Relaxed point defects in Ni5B2 (C2/c)

Each is one defect in a periodic cell, named by the atoms that it adds and removes. Nearby atoms may have rearranged, and its site needn't be the most stable one. Unless it was free, the lattice is the bulk crystal's, which may come from another functional.

One interstitial In atom (B24InNi60), relaxed in r2SCAN with the lattice free:
85
Lattice="4.9073 6.7935 5.0969 -4.9998 6.8663 -5.1045 -1.3444 0.0035 10.1785" pbc="T T T"
B -4.105 7.724 -2.128
Ni -2.281 4.141 -1.578
Ni -2.326 8.509 -1.431
Ni -3.118 6.35 -0.929
B -1.281 10.085 -0.464
B -1.284 5.427 -0.385
Ni -1.175 2.835 0.329
B -4.496 5.908 0.427
Ni -1.094 7.278 0.353
Ni -1.1 11.895 0.411
Ni -2.667 9.45 0.76
Ni -2.643 4.867 0.966
Ni -0.124 0.358 1.271
Ni -0.269 4.954 1.309
Ni -0.291 9.497 1.266
Ni -3.35 7.163 1.592
Ni 0.498 2.677 2.149
B -1.572 3.557 2.138
B -1.541 8.106 2.081
Ni 0.697 7.421 2.194
Ni 0.744 11.868 2.187
Ni -1.562 1.686 2.877
Ni -1.41 11.002 2.932
B 0.774 5.566 2.97
Ni -1.401 6.319 3.002
B -4.635 7.844 2.983
Ni -2.943 9.084 3.015
B 0.736 10.004 2.981
Ni -2.928 4.163 3.456
Ni 2.685 6.506 3.565
Ni -0.5 4.154 3.813
Ni -0.585 13.282 3.814
Ni -0.662 8.71 3.865
Ni 1.945 4.197 4.069
Ni -3.69 6.479 4.158
Ni 1.769 8.716 4.186
B -1.876 10.161 4.639
Ni 0.321 1.8 4.654
B -1.91 5.312 4.685
B 3.726 7.785 4.725
Ni 0.299 10.857 4.748
Ni 0.539 6.189 4.788
Ni -2.942 8.577 5.143
Ni -1.868 2.808 5.419
B 0.581 3.625 5.463
B -5.121 5.897 5.48
B 0.425 8.063 5.521
Ni -1.517 6.972 5.598
Ni -1.821 11.967 5.564
Ni -3.248 4.928 6.074
Ni 2.348 7.165 6.052
Ni -0.777 0.422 6.415
Ni -0.809 4.835 6.397
Ni -0.949 9.427 6.386
Ni -4.063 7.148 6.736
Ni 1.457 9.416 6.684
Ni 1.601 4.82 6.755
In -3.452 10.06 6.872
Ni -0.026 2.722 7.173
B -2.248 3.606 7.221
B 3.36 5.929 7.241
B -2.188 7.986 7.186
Ni 0.082 7.306 7.349
Ni 0.138 11.969 7.317
Ni -2.195 1.793 8.009
Ni -2.148 6.251 8.045
B 0.094 10.095 8.037
B 0.225 5.436 8.075
Ni -1.873 11.219 8.243
Ni 2.006 6.395 8.657
Ni -1.192 4.194 8.867
Ni -1.283 8.789 8.865
Ni -1.191 13.426 8.93
Ni 1.136 8.715 9.174
Ni 1.192 4.141 9.394
Ni -0.307 1.896 9.783
Ni -0.289 6.389 9.767
B 3.106 7.751 9.78
Ni -0.213 10.815 9.907
B -0.39 3.704 10.596
B -0.236 8.236 10.562
Ni 1.717 7.378 11.114
Ni 0.721 5.376 11.668
Ni 0.78 9.498 11.799
B 2.664 6.081 12.36
